Relaxed point defects in CaTeO4 (P2/c)

Each is one defect in a periodic cell, named by the atoms that it adds and removes. Nearby atoms may have rearranged, and its site needn't be the most stable one. Unless it was free, the lattice is the bulk crystal's, which may come from another functional.

One O vacancy (Ca16O63Te16), relaxed in r2SCAN:
95
Lattice="0 -11.6713 0 10.3733 5.8356 -0.199 -10.9107 -11.6713 10.637" pbc="T T T"
O 9.31 -0.523 0.12
O 4.167 -6.3 0.182
O 9.415 -6.318 0.182
O 4.121 -0.521 0.227
O 8.89 -3.697 0.468
O 9.068 2.136 0.508
O 3.896 -3.662 0.579
O 3.729 -9.554 0.69
Ca 7.771 -7.641 1.192
Ca 2.652 -7.504 1.25
Te 5.136 -4.852 1.226
Ca 7.679 -1.862 1.168
Te 5.078 0.955 1.232
Te -0.101 -10.598 1.319
Te -0.07 -4.905 1.334
Ca 2.497 -1.853 1.308
O 6.33 -3.66 1.932
O 6.299 2.176 1.856
O 1.177 -3.732 1.997
O 6.087 -6.352 2.211
O 6.096 -0.507 2.222
O 0.897 -6.42 2.299
O 1.029 -12.217 2.488
O 3.969 -5.306 2.795
O 3.996 0.534 2.846
O -1.176 -5.31 2.934
O -1.198 -11.187 2.964
O -1.388 -8.007 3.228
O 3.744 -7.961 3.188
O 3.785 -2.139 3.197
O -1.408 -13.827 3.3
Te 4.979 -6.744 3.826
Te 5.01 -0.931 3.837
Te -0.16 -12.62 3.935
Ca 2.427 -9.846 3.904
Te -0.196 -6.788 3.919
Ca -2.788 -3.935 3.946
Ca 2.388 -3.931 3.914
Ca -2.753 -9.8 3.992
O 1.056 -8.03 4.48
O -4.147 -13.767 4.664
O -4.099 -7.927 4.69
O 1.008 -2.175 4.672
O 0.801 -5.346 4.924
O -4.421 -11.094 5.013
O 0.811 -11.129 4.983
O -4.411 -5.258 5.011
O 3.895 -12.214 5.448
O 3.871 -6.362 5.433
O -1.31 -6.417 5.506
O -1.279 -12.225 5.571
O 3.607 -9.546 5.758
O 3.635 -3.683 5.804
O -1.572 -15.414 5.869
O -1.548 -9.547 5.916
Ca 2.269 -13.541 6.505
Ca 2.246 -7.723 6.454
Te -0.333 -4.93 6.531
Te -5.511 -16.558 6.619
Ca -2.907 -13.543 6.572
Te -0.316 -10.754 6.56
Te -5.508 -10.724 6.64
Ca -2.888 -7.722 6.626
O 0.915 -9.549 7.207
O 0.912 -3.741 7.181
O -4.301 -15.337 7.255
O -4.268 -9.536 7.299
O 0.613 -6.435 7.48
O -4.511 -18.016 7.633
O -4.549 -12.201 7.631
O 0.674 -12.229 7.603
O -1.459 -5.298 8.113
O -6.605 -16.919 8.237
O -6.636 -11.092 8.244
O -1.423 -11.115 8.178
O -1.68 -13.792 8.492
O -6.874 -19.583 8.632
O -6.906 -13.762 8.577
O -1.706 -7.923 8.577
Ca -3.06 -15.598 9.147
Te -5.617 -18.382 9.238
Te -5.679 -12.566 9.242
Te -0.462 -12.601 9.179
Ca -3.051 -9.765 9.227
Te -0.425 -6.731 9.164
Ca -8.246 -15.593 9.314
Ca -8.245 -9.748 9.294
O -4.435 -13.751 9.887
O -4.404 -7.91 9.919
O -9.593 -13.8 10.013
O -9.645 -19.653 10.119
O -9.833 -11.104 10.211
O -4.732 -11.06 10.244
O -4.653 -16.905 10.254
O -9.843 -16.973 10.384
